Relaxed structures from a DFT study of V on Si's site at the triple Shockley stacking fault (5,3) on (0001) in SiC (P63mc); 4H polytype

They can include metastable forms, forms that only their symmetry keeps from distorting, and reference structures, such as a clean host or a free molecule. Many lattices were held, and may come from another functional. Learned potentials proposed many of the starting structures, and made any amorphous part.

A periodic cell with the fault and a point defect at one site (144 C, 143 Si and 1 V atoms, charge +1), relaxed in r2SCAN:
288
Lattice="9.2277 -5.3276 0 0 10.6552 0 -1.538 -0.8879 30.1988" pbc="T T T"
Si 4.614 -2.664 0.008
Si 7.69 -2.664 0.008
Si 0 0 0.008
Si 3.076 0 0.008
Si 6.152 0 0.008
Si 1.538 2.664 0.008
Si 4.614 2.664 0.008
Si 7.69 2.664 0.008
Si 0 5.327 0.008
Si 3.076 5.327 0.008
Si 6.152 5.327 0.008
Si 1.538 7.991 0.008
C 4.614 -2.664 1.901
C 7.69 -2.664 1.901
C 0 0 1.901
C 3.076 0 1.901
C 6.152 0 1.901
C 1.538 2.664 1.901
C 4.614 2.664 1.901
C 7.69 2.664 1.901
C 0 5.328 1.901
C 3.076 5.327 1.901
C 6.152 5.328 1.901
C 1.538 7.991 1.901
Si 6.152 -3.552 2.523
Si 1.538 -0.888 2.523
Si 4.614 -0.888 2.523
Si 7.69 -0.888 2.523
Si 0 1.776 2.523
Si 3.076 1.776 2.523
Si 6.152 1.776 2.523
Si 1.538 4.44 2.523
Si 4.614 4.44 2.523
Si 7.69 4.439 2.523
Si 0 7.103 2.523
Si 3.076 7.103 2.523
C 6.152 -3.552 4.411
C 1.538 -0.888 4.412
C 4.614 -0.888 4.411
C 7.69 -0.888 4.411
C 0 1.776 4.411
C 3.076 1.776 4.411
C 6.152 1.776 4.411
C 1.538 4.439 4.412
C 4.614 4.439 4.411
C 7.69 4.439 4.411
C 0 7.103 4.412
C 3.076 7.103 4.411
Si 7.689 -4.44 5.038
Si 3.076 -1.776 5.038
Si 6.152 -1.776 5.038
Si 1.538 0.887 5.038
Si 4.614 0.887 5.038
Si 7.69 0.887 5.038
Si 0 3.551 5.038
Si 3.076 3.551 5.038
Si 6.152 3.551 5.038
Si 1.538 6.215 5.038
Si 4.614 6.215 5.038
Si 0 8.879 5.038
C 7.689 -4.441 6.935
C 3.075 -1.777 6.935
C 6.151 -1.777 6.935
C 1.537 0.887 6.935
C 4.613 0.887 6.934
C 7.689 0.887 6.935
C -0.001 3.551 6.935
C 3.075 3.551 6.935
C 6.151 3.551 6.935
C 1.537 6.215 6.935
C 4.613 6.215 6.935
C -0.001 8.878 6.935
Si 6.151 -3.553 7.553
Si 1.537 -0.889 7.552
Si 4.614 -0.889 7.552
Si 7.689 -0.889 7.553
Si -0.001 1.775 7.552
Si 3.075 1.775 7.551
Si 6.152 1.775 7.552
Si 1.537 4.439 7.552
Si 4.613 4.439 7.552
Si 7.689 4.439 7.553
Si -0.001 7.103 7.553
Si 3.075 7.103 7.553
C 6.151 -3.552 9.447
C 1.537 -0.889 9.445
C 4.613 -0.889 9.445
C 7.689 -0.889 9.447
C -0.002 1.775 9.445
C 3.075 1.775 9.445
C 6.152 1.775 9.445
C 1.537 4.44 9.445
C 4.613 4.44 9.445
C 7.689 4.439 9.446
C -0.001 7.103 9.447
C 3.075 7.103 9.447
Si 4.613 -2.665 10.066
Si 7.688 -2.664 10.067
Si -0.001 -0.001 10.062
Si 3.075 -0.003 10.059
Si 6.151 -0.001 10.062
Si 1.535 2.664 10.059
Si 4.615 2.664 10.059
Si 7.69 2.663 10.066
Si -0.001 5.328 10.067
Si 3.075 5.327 10.062
Si 6.152 5.328 10.066
Si 1.537 7.99 10.067
C 4.613 -2.665 11.962
C 7.689 -2.663 11.962
C -0.002 -0.001 11.96
C 3.075 -0.003 11.957
C 6.153 -0.001 11.96
C 1.535 2.665 11.957
C 4.616 2.665 11.957
C 7.69 2.664 11.962
C -0.001 5.328 11.962
C 3.075 5.329 11.96
C 6.152 5.327 11.962
C 1.538 7.99 11.962
Si 7.688 -4.438 12.583
Si 3.076 -1.781 12.582
Si 6.15 -1.778 12.584
Si 1.539 0.888 12.555
Si 4.612 0.888 12.555
Si 7.69 0.89 12.584
Si 3.076 3.55 12.555
Si -0.005 3.554 12.582
Si 6.156 3.554 12.582
Si 1.535 6.215 12.583
Si 4.616 6.215 12.584
Si 0.001 8.877 12.584
C 7.689 -4.439 14.476
C 3.076 -1.782 14.476
C 6.151 -1.777 14.476
C 1.509 0.871 14.465
C 4.643 0.872 14.465
C 7.691 0.889 14.477
C -0.005 3.555 14.476
C 3.076 3.585 14.465
C 6.157 3.555 14.476
C 1.537 6.216 14.476
C 4.615 6.216 14.477
C 0.001 8.878 14.477
Si 6.152 -3.552 15.11
Si 1.541 -0.914 15.116
Si 4.611 -0.914 15.116
Si 7.684 -0.885 15.108
Si -0.021 1.791 15.116
V 3.076 1.776 15.105
Si 6.173 1.792 15.116
Si 7.696 4.443 15.108
Si 1.514 4.45 15.116
Si 4.638 4.45 15.116
Si 0 7.104 15.11
Si 3.076 7.097 15.108
C 6.153 -3.551 16.992
C 1.538 -0.891 16.994
C 4.617 -0.891 16.994
C 7.69 -0.887 16.992
C -0.002 1.777 16.994
C 3.077 1.777 17.027
C 6.157 1.777 16.994
C 1.537 4.443 16.994
C 4.617 4.443 16.994
C 7.692 4.441 16.992
C 0.001 7.104 16.992
C 3.077 7.103 16.992
Si 4.616 -2.67 17.633
Si 7.685 -2.661 17.633
Si -0.001 -0.001 17.632
Si 3.077 -0.026 17.636
Si 6.155 -0.001 17.632
Si 1.516 2.678 17.636
Si 4.638 2.678 17.636
Si 7.697 2.667 17.633
Si -0.004 5.332 17.633
Si 3.077 5.33 17.632
Si 6.158 5.332 17.633
Si 1.538 7.985 17.633
C 4.615 -2.664 19.518
C 7.69 -2.663 19.518
C 0.002 0.001 19.517
C 3.077 -0.001 19.518
C 6.153 0.001 19.517
C 1.538 2.665 19.518
C 4.617 2.665 19.518
C 7.692 2.665 19.518
C 0.001 5.329 19.518
C 3.077 5.328 19.517
C 6.154 5.329 19.518
C 1.539 7.991 19.518
Si 1.536 -0.89 20.15
Si 4.618 -0.889 20.15
Si 7.691 -0.887 20.15
Si -0.002 1.775 20.15
Si 3.077 1.776 20.148
Si 6.156 1.775 20.15
Si 1.539 4.444 20.15
Si 4.616 4.444 20.15
Si 7.691 4.44 20.15
Si 3.077 7.104 20.15
Si 6.153 -3.551 20.15
Si 0.001 7.104 20.15
C 6.152 -3.552 22.029
C 1.539 -0.888 22.028
C 4.614 -0.888 22.028
C 7.69 -0.888 22.029
C 0.001 1.776 22.028
C 3.076 1.776 22.026
C 6.152 1.776 22.028
C 1.538 4.439 22.029
C 4.615 4.439 22.029
C 7.691 4.44 22.029
C 0 7.103 22.029
C 3.076 7.103 22.029
Si 7.69 -4.44 22.661
Si 3.076 -1.776 22.661
Si 6.152 -1.776 22.661
Si 1.538 0.888 22.66
Si 4.614 0.888 22.66
Si 7.69 0.888 22.661
Si 0 3.552 22.661
Si 3.076 3.552 22.66
Si 6.153 3.552 22.661
Si 1.538 6.216 22.661
Si 4.614 6.216 22.661
Si 0 8.879 22.661
C 7.691 -4.44 24.541
C 3.076 -1.776 24.541
C 6.152 -1.776 24.542
C 1.539 0.888 24.541
C 4.614 0.888 24.541
C 7.69 0.888 24.542
C 0 3.551 24.541
C 3.077 3.551 24.541
C 6.152 3.551 24.541
C 1.539 6.215 24.542
C 4.614 6.215 24.542
C 0.001 8.879 24.541
Si 4.614 -2.664 25.176
Si 7.69 -2.664 25.176
Si 0.001 0 25.176
Si 3.077 0 25.176
Si 6.152 0 25.176
Si 1.539 2.664 25.176
Si 4.615 2.664 25.176
Si 7.691 2.664 25.176
Si 0.001 5.327 25.176
Si 3.077 5.327 25.176
Si 6.153 5.327 25.176
Si 1.539 7.991 25.176
C 4.614 -2.664 27.065
C 7.69 -2.664 27.065
C 0.001 0 27.065
C 3.077 0 27.065
C 6.152 0 27.065
C 1.539 2.664 27.065
C 4.615 2.664 27.065
C 7.69 2.664 27.065
C 0.001 5.327 27.065
C 3.077 5.327 27.065
C 6.152 5.327 27.065
C 1.539 7.991 27.065
Si 7.69 -4.44 27.691
Si 3.076 -1.776 27.691
Si 6.152 -1.776 27.691
Si 1.539 0.888 27.691
Si 4.614 0.888 27.691
Si 7.69 0.888 27.691
Si 0.001 3.551 27.691
Si 3.076 3.551 27.691
Si 6.152 3.551 27.691
Si 1.539 6.215 27.691
Si 4.615 6.215 27.691
Si 0.001 8.879 27.691
C 7.69 -4.44 29.576
C 3.076 -1.776 29.576
C 6.152 -1.776 29.576
C 1.538 0.888 29.576
C 4.614 0.888 29.576
C 7.69 0.888 29.576
C 0.001 3.552 29.576
C 3.076 3.552 29.576
C 6.152 3.552 29.576
C 1.538 6.215 29.576
C 4.614 6.215 29.576
C 0 8.879 29.576

A periodic cell with the fault and a point defect at one site (144 C, 143 Si and 1 V atoms, charge +1), relaxed in r2SCAN:
288
Lattice="9.2277 -5.3276 0 0 10.6552 0 -1.538 -0.8879 30.1988" pbc="T T T"
Si 4.614 -2.665 0.01
Si 7.69 -2.665 0.01
Si 0 -0.001 0.01
Si 3.076 -0.001 0.01
Si 6.152 -0.001 0.01
Si 1.539 2.663 0.01
Si 4.614 2.663 0.01
Si 7.69 2.663 0.01
Si 0 5.327 0.01
Si 3.076 5.327 0.01
Si 6.152 5.327 0.01
Si 1.538 7.991 0.01
C 4.615 -2.665 1.901
C 7.691 -2.665 1.901
C 0.001 -0.001 1.901
C 3.077 -0.001 1.901
C 6.153 -0.001 1.901
C 1.539 2.663 1.901
C 4.615 2.663 1.901
C 7.691 2.663 1.901
C 0.001 5.327 1.901
C 3.077 5.327 1.901
C 6.153 5.327 1.901
C 1.539 7.991 1.901
Si 6.153 -3.553 2.525
Si 1.539 -0.889 2.525
Si 4.615 -0.889 2.525
Si 7.691 -0.889 2.525
Si 0.001 1.775 2.525
Si 3.077 1.775 2.525
Si 6.152 1.775 2.525
Si 1.539 4.439 2.525
Si 4.615 4.439 2.525
Si 7.69 4.439 2.525
Si 0.001 7.103 2.525
Si 3.077 7.103 2.525
C 6.152 -3.553 4.412
C 1.539 -0.889 4.412
C 4.614 -0.889 4.412
C 7.69 -0.889 4.412
C 0.001 1.774 4.412
C 3.076 1.774 4.412
C 6.152 1.774 4.412
C 1.539 4.438 4.412
C 4.614 4.438 4.412
C 7.69 4.438 4.412
C 0.001 7.102 4.412
C 3.077 7.102 4.412
Si 7.69 -4.441 5.041
Si 3.076 -1.777 5.04
Si 6.152 -1.777 5.04
Si 1.538 0.886 5.041
Si 4.614 0.886 5.04
Si 7.69 0.887 5.04
Si 0 3.55 5.04
Si 3.076 3.55 5.04
Si 6.152 3.55 5.04
Si 1.538 6.214 5.04
Si 4.614 6.214 5.041
Si 0.001 8.878 5.041
C 7.69 -4.441 6.935
C 3.076 -1.778 6.935
C 6.152 -1.778 6.935
C 1.538 0.886 6.935
C 4.614 0.886 6.935
C 7.69 0.886 6.935
C 3.076 3.55 6.935
C 6.152 3.55 6.935
C 0 3.55 6.935
C 1.538 6.214 6.935
C 4.614 6.214 6.935
C 0 8.878 6.935
Si 6.152 -3.553 7.555
Si 1.538 -0.89 7.555
Si 4.614 -0.89 7.555
Si 7.689 -0.889 7.555
Si 0 1.774 7.555
Si 3.076 1.774 7.555
Si 6.151 1.774 7.555
Si 1.538 4.438 7.555
Si 4.614 4.438 7.555
Si 7.69 4.438 7.555
Si 0 7.102 7.555
Si 3.076 7.102 7.555
C 6.151 -3.553 9.447
C 1.538 -0.889 9.446
C 4.614 -0.889 9.446
C 7.689 -0.889 9.446
C 0 1.775 9.446
C 3.075 1.775 9.447
C 6.151 1.774 9.446
C 1.538 4.439 9.446
C 4.613 4.438 9.446
C 7.689 4.438 9.446
C 0 7.102 9.446
C 3.076 7.102 9.447
Si 4.614 -2.665 10.067
Si 7.689 -2.664 10.066
Si 0 -0.001 10.065
Si 3.076 -0.001 10.066
Si 6.152 -0.001 10.067
Si 1.538 2.663 10.066
Si 4.614 2.662 10.067
Si 7.689 2.662 10.066
Si 0 5.326 10.067
Si 3.076 5.326 10.068
Si 6.151 5.326 10.066
Si 1.538 7.99 10.066
C 4.614 -2.665 11.961
C 7.689 -2.664 11.96
C 0 -0.001 11.96
C 3.077 -0.001 11.96
C 6.152 -0.001 11.962
C 1.538 2.664 11.96
C 4.614 2.663 11.961
C 7.689 2.662 11.96
C 0 5.327 11.961
C 3.076 5.327 11.962
C 6.151 5.326 11.96
C 1.539 7.99 11.96
Si 7.688 -4.44 12.574
Si 3.076 -1.777 12.577
Si 6.152 -1.776 12.581
Si 1.54 0.888 12.574
Si 4.615 0.887 12.581
Si 7.69 0.886 12.581
Si 0 3.551 12.577
Si 3.076 3.551 12.581
Si 6.152 3.55 12.577
Si 1.538 6.214 12.581
Si 4.613 6.215 12.581
Si 0 8.876 12.574
C 7.688 -4.439 14.472
C 3.078 -1.777 14.475
C 6.152 -1.776 14.477
C 1.541 0.889 14.472
C 4.615 0.888 14.477
C 7.691 0.887 14.476
C 0.001 3.553 14.475
C 3.077 3.551 14.477
C 6.151 3.55 14.475
C 1.538 6.214 14.477
C 4.614 6.216 14.477
C 0.001 8.876 14.472
Si 6.148 -3.55 15.097
Si 1.537 -0.887 15.071
Si 4.615 -0.886 15.098
Si 7.688 -0.889 15.097
Si 0 1.774 15.071
Si 3.081 1.778 15.097
Si 6.154 1.774 15.098
Si 1.54 4.439 15.098
Si 4.613 4.441 15.098
Si 7.692 4.44 15.071
Si 0 7.098 15.097
Si 3.076 7.101 15.098
C 6.148 -3.549 16.991
C 1.569 -0.905 16.98
C 4.617 -0.887 16.99
C 7.689 -0.887 16.989
C 0.001 1.81 16.98
C 3.082 1.779 16.991
C 6.153 1.774 16.99
C 1.541 4.44 16.99
C 4.614 4.44 16.99
C 7.661 4.422 16.98
C 0.001 7.097 16.991
C 3.077 7.102 16.99
Si 4.609 -2.661 17.627
Si 7.668 -2.652 17.634
V 0.001 0 17.627
Si 3.099 0.014 17.634
Si 6.153 0 17.627
Si 7.692 2.638 17.634
Si 1.562 2.675 17.634
Si 4.621 2.667 17.626
Si 0.001 5.321 17.626
Si 3.077 5.327 17.627
Si 6.132 5.341 17.633
Si 1.538 7.966 17.633
C 4.615 -2.664 19.516
C 7.688 -2.659 19.518
C 0.001 0 19.537
C 3.082 0.001 19.518
C 6.153 0 19.516
C 1.543 2.668 19.518
C 4.615 2.664 19.516
C 7.689 2.659 19.518
C 0.001 5.327 19.516
C 3.077 5.328 19.515
C 6.148 5.329 19.518
C 1.541 7.987 19.518
Si 6.149 -3.55 20.152
Si 1.566 -0.904 20.151
Si 4.621 -0.89 20.15
Si 7.69 -0.881 20.15
Si 0.001 1.807 20.15
Si 3.081 1.778 20.152
Si 6.148 1.772 20.15
Si 1.54 4.446 20.15
Si 4.609 4.438 20.15
Si 7.663 4.424 20.15
Si 0.001 7.099 20.152
Si 3.082 7.099 20.15
C 6.152 -3.552 22.029
C 1.538 -0.888 22.026
C 4.615 -0.888 22.029
C 7.69 -0.888 22.029
C 0.001 1.776 22.026
C 3.077 1.776 22.029
C 6.152 1.775 22.029
C 1.539 4.44 22.029
C 4.614 4.439 22.029
C 7.69 4.439 22.026
C 0 7.102 22.029
C 3.077 7.102 22.029
Si 7.688 -4.439 22.661
Si 3.08 -1.779 22.663
Si 6.153 -1.776 22.663
Si 1.541 0.889 22.661
Si 4.615 0.887 22.663
Si 7.69 0.888 22.663
Si 6.148 3.549 22.662
Si 0 3.556 22.662
Si 3.076 3.552 22.663
Si 1.539 6.215 22.663
Si 4.614 6.215 22.663
Si 0 8.877 22.661
C 7.69 -4.44 24.539
C 3.076 -1.776 24.541
C 6.152 -1.776 24.542
C 1.538 0.887 24.539
C 4.614 0.888 24.542
C 7.69 0.887 24.542
C 0 3.551 24.541
C 3.076 3.551 24.542
C 6.153 3.552 24.541
C 1.538 6.215 24.542
C 4.614 6.215 24.542
C 0 8.879 24.539
Si 4.614 -2.664 25.178
Si 7.69 -2.664 25.178
Si 0.001 0 25.177
Si 3.076 0 25.178
Si 6.152 0 25.178
Si 1.539 2.663 25.178
Si 4.614 2.663 25.178
Si 7.691 2.663 25.178
Si 0 5.327 25.178
Si 3.076 5.327 25.178
Si 6.152 5.328 25.178
Si 1.538 7.991 25.178
C 4.614 -2.664 27.065
C 7.69 -2.664 27.065
C 0 0 27.064
C 3.076 0 27.065
C 6.152 0 27.065
C 1.538 2.663 27.065
C 4.614 2.664 27.065
C 7.69 2.663 27.065
C 0 5.327 27.065
C 3.076 5.327 27.065
C 6.152 5.327 27.065
C 1.538 7.991 27.065
Si 7.69 -4.44 27.693
Si 3.076 -1.776 27.693
Si 6.152 -1.776 27.693
Si 1.538 0.887 27.693
Si 4.614 0.888 27.693
Si 7.69 0.887 27.693
Si 0 3.551 27.693
Si 3.076 3.551 27.693
Si 6.152 3.551 27.693
Si 1.538 6.215 27.693
Si 4.614 6.215 27.693
Si 0 8.879 27.693
C 7.69 -4.44 29.576
C 3.076 -1.777 29.576
C 6.152 -1.777 29.576
C 1.538 0.887 29.576
C 4.614 0.887 29.576
C 7.69 0.887 29.576
C 0.001 3.551 29.576
C 3.076 3.551 29.576
C 6.152 3.551 29.576
C 1.538 6.215 29.576
C 4.614 6.215 29.576
C 0 8.879 29.576

A periodic cell with the fault and a point defect at one site (144 C, 143 Si and 1 V atoms, charge +1), relaxed in r2SCAN:
288
Lattice="9.2277 -5.3276 0 0 10.6552 0 -1.538 -0.8879 30.1988" pbc="T T T"
Si 4.614 -2.664 0.005
Si 7.69 -2.664 0.005
Si 0 -0.001 0.005
Si 3.076 -0.001 0.005
Si 6.152 -0.001 0.005
Si 1.538 2.663 0.005
Si 4.614 2.663 0.005
Si 7.69 2.663 0.005
Si 0 5.327 0.005
Si 3.076 5.327 0.005
Si 6.152 5.327 0.005
Si 1.538 7.991 0.005
C 4.614 -2.664 1.9
C 7.69 -2.664 1.9
C 0 0 1.9
C 3.076 0 1.9
C 6.152 0 1.9
C 1.538 2.663 1.9
C 4.614 2.663 1.9
C 7.69 2.663 1.9
C 0 5.327 1.9
C 3.076 5.327 1.9
C 6.152 5.327 1.9
C 1.538 7.991 1.9
Si 6.152 -3.552 2.52
Si 1.538 -0.888 2.519
Si 4.614 -0.888 2.519
Si 7.69 -0.888 2.52
Si 0 1.776 2.519
Si 3.076 1.776 2.519
Si 6.152 1.775 2.52
Si 1.538 4.439 2.519
Si 4.614 4.439 2.52
Si 7.69 4.439 2.519
Si 0 7.103 2.52
Si 3.076 7.103 2.52
C 6.151 -3.552 4.411
C 1.538 -0.889 4.41
C 4.614 -0.889 4.41
C 7.689 -0.888 4.411
C -0.001 1.775 4.411
C 3.076 1.775 4.411
C 6.152 1.775 4.411
C 1.538 4.439 4.41
C 4.614 4.439 4.411
C 7.689 4.439 4.41
C 0 7.103 4.411
C 3.076 7.103 4.411
Si 7.688 -4.44 5.035
Si 3.076 -1.777 5.035
Si 6.151 -1.777 5.036
Si 1.538 0.887 5.034
Si 4.614 0.887 5.035
Si 7.689 0.887 5.036
Si -0.001 3.552 5.035
Si 3.076 3.552 5.035
Si 6.151 3.551 5.036
Si 1.537 6.215 5.036
Si 4.613 6.215 5.036
Si -0.001 8.878 5.035
C 7.688 -4.441 6.933
C 3.076 -1.778 6.933
C 6.151 -1.777 6.935
C 1.537 0.887 6.933
C 4.614 0.887 6.933
C 7.689 0.887 6.935
C -0.002 3.552 6.933
C 3.076 3.552 6.933
C 6.151 3.551 6.935
C 1.537 6.215 6.935
C 4.613 6.215 6.935
C -0.001 8.878 6.933
Si 1.537 -0.891 7.544
Si 4.613 -0.889 7.548
Si -0.003 1.776 7.544
Si 3.077 1.776 7.544
Si 1.537 4.439 7.548
Si 7.689 4.439 7.548
Si 6.15 -3.552 7.553
Si 7.688 -0.888 7.553
Si 6.152 1.775 7.553
Si 4.614 4.439 7.553
Si -0.001 7.102 7.552
Si 3.075 7.102 7.553
C 6.15 -3.552 9.447
C 1.537 -0.892 9.442
C 4.615 -0.889 9.445
C 7.688 -0.888 9.447
C -0.003 1.776 9.442
C 3.078 1.777 9.442
C 6.152 1.776 9.447
C 1.537 4.44 9.445
C 4.614 4.439 9.447
C 7.688 4.438 9.445
C 0 7.102 9.447
C 3.075 7.102 9.447
Si 0.001 0 10.041
Si 3.074 0 10.041
Si 1.537 2.661 10.041
Si 4.612 -2.666 10.069
Si 7.685 -2.662 10.068
Si 6.152 0.002 10.069
Si 4.618 2.666 10.068
Si 7.691 2.661 10.069
Si -0.003 5.327 10.069
Si 3.077 5.327 10.069
Si 6.15 5.329 10.07
Si 1.537 7.986 10.068
C 4.613 -2.665 11.962
C 7.684 -2.662 11.962
C -0.029 -0.018 11.951
C 3.105 -0.017 11.951
C 6.152 0.001 11.962
C 1.538 2.697 11.951
C 4.619 2.667 11.962
C 7.69 2.662 11.962
C -0.002 5.327 11.962
C 3.077 5.328 11.962
C 6.151 5.328 11.962
C 1.538 7.985 11.962
Si 7.668 -4.425 12.602
Si 3.073 -1.803 12.602
Si 6.146 -1.773 12.594
V 1.538 0.888 12.591
Si 4.635 0.903 12.602
Si 7.69 0.887 12.596
Si -0.025 3.561 12.602
Si 3.1 3.562 12.602
Si 6.158 3.555 12.595
Si 1.537 6.208 12.594
Si 4.614 6.215 12.596
Si 0.003 8.852 12.602
C 7.686 -4.439 14.481
C 3.078 -1.78 14.481
C 6.151 -1.775 14.479
C 1.538 0.888 14.514
C 4.618 0.888 14.481
C 7.69 0.888 14.479
C -0.002 3.555 14.481
C 3.079 3.555 14.481
C 6.154 3.552 14.479
C 1.538 6.214 14.479
C 4.614 6.215 14.479
C -0.001 8.876 14.481
Si 6.146 -3.549 15.115
Si 1.538 -0.915 15.118
Si 4.616 -0.889 15.114
Si 7.685 -0.884 15.115
Si -0.023 1.789 15.118
Si 3.1 1.79 15.118
Si 6.158 1.779 15.115
Si 1.538 4.442 15.114
Si 4.62 4.443 15.115
Si 7.688 4.439 15.114
Si 0 7.097 15.115
Si 3.077 7.097 15.115
C 6.152 -3.551 16.993
C 1.539 -0.889 16.994
C 4.614 -0.887 16.992
C 7.69 -0.887 16.994
C 0 1.777 16.994
C 3.078 1.777 16.994
C 6.153 1.777 16.993
C 1.539 4.44 16.992
C 4.615 4.441 16.993
C 7.691 4.44 16.992
C 0.001 7.103 16.993
C 3.077 7.103 16.993
Si 4.614 -2.664 17.631
Si 7.686 -2.661 17.632
Si -0.001 -0.001 17.631
Si 3.078 0 17.631
Si 6.152 0.001 17.631
Si 1.539 2.666 17.63
Si 4.619 2.667 17.632
Si 7.691 2.664 17.632
Si 0 5.328 17.631
Si 3.077 5.328 17.631
Si 6.153 5.329 17.631
Si 1.539 7.987 17.632
C 4.614 -2.663 19.517
C 7.691 -2.663 19.517
C 0.001 0.001 19.515
C 3.076 0.001 19.515
C 6.152 0 19.517
C 1.539 2.664 19.515
C 4.615 2.664 19.517
C 7.691 2.664 19.517
C 0.001 5.328 19.517
C 3.077 5.328 19.517
C 6.153 5.328 19.517
C 1.539 7.992 19.517
Si 6.152 -3.551 20.147
Si 1.538 -0.887 20.146
Si 4.614 -0.887 20.146
Si 7.69 -0.887 20.147
Si 0.001 1.776 20.146
Si 3.077 1.776 20.146
Si 6.153 1.776 20.147
Si 1.539 4.44 20.147
Si 4.614 4.44 20.147
Si 7.69 4.44 20.146
Si 0 7.104 20.147
Si 3.077 7.104 20.147
C 6.152 -3.552 22.028
C 1.538 -0.888 22.027
C 4.614 -0.888 22.027
C 7.69 -0.888 22.028
C 0 1.776 22.027
C 3.076 1.776 22.027
C 6.152 1.776 22.028
C 1.538 4.439 22.027
C 4.614 4.44 22.028
C 7.69 4.44 22.027
C 0 7.103 22.028
C 3.076 7.103 22.028
Si 7.69 -4.44 22.657
Si 3.076 -1.776 22.657
Si 6.152 -1.776 22.657
Si 1.538 0.888 22.657
Si 4.614 0.888 22.657
Si 7.69 0.888 22.658
Si 0 3.552 22.658
Si 3.076 3.552 22.657
Si 6.152 3.552 22.658
Si 1.538 6.215 22.658
Si 4.614 6.216 22.658
Si 0 8.879 22.657
C 7.69 -4.44 24.54
C 3.076 -1.776 24.54
C 6.152 -1.776 24.54
C 1.538 0.888 24.54
C 4.614 0.888 24.54
C 7.69 0.888 24.541
C 0 3.551 24.54
C 3.076 3.551 24.54
C 6.152 3.552 24.541
C 1.538 6.215 24.54
C 4.614 6.215 24.541
C 0 8.879 24.54
Si 4.614 -2.664 25.173
Si 7.69 -2.664 25.173
Si 0 0 25.173
Si 3.076 0 25.173
Si 6.152 0 25.173
Si 1.538 2.663 25.173
Si 4.614 2.663 25.173
Si 7.69 2.664 25.173
Si 0 5.327 25.173
Si 3.076 5.327 25.173
Si 6.152 5.327 25.173
Si 1.538 7.991 25.173
C 4.614 -2.664 27.064
C 7.69 -2.664 27.064
C 0 0 27.064
C 3.076 0 27.064
C 6.152 0 27.064
C 1.538 2.663 27.064
C 4.614 2.663 27.064
C 7.69 2.663 27.064
C 0 5.327 27.064
C 3.076 5.327 27.064
C 6.152 5.327 27.064
C 1.538 7.991 27.064
Si 7.69 -4.44 27.688
Si 3.076 -1.776 27.688
Si 6.152 -1.776 27.688
Si 1.538 0.887 27.688
Si 4.614 0.887 27.688
Si 7.69 0.887 27.688
Si 0 3.551 27.688
Si 3.076 3.551 27.688
Si 6.152 3.551 27.688
Si 1.538 6.215 27.688
Si 4.614 6.215 27.688
Si 0 8.879 27.688
C 7.69 -4.44 29.575
C 3.076 -1.776 29.575
C 6.152 -1.776 29.575
C 1.538 0.887 29.575
C 4.614 0.887 29.575
C 7.69 0.887 29.575
C 0 3.551 29.575
C 3.076 3.551 29.575
C 6.152 3.551 29.575
C 1.538 6.215 29.575
C 4.614 6.215 29.575
C 0 8.879 29.575
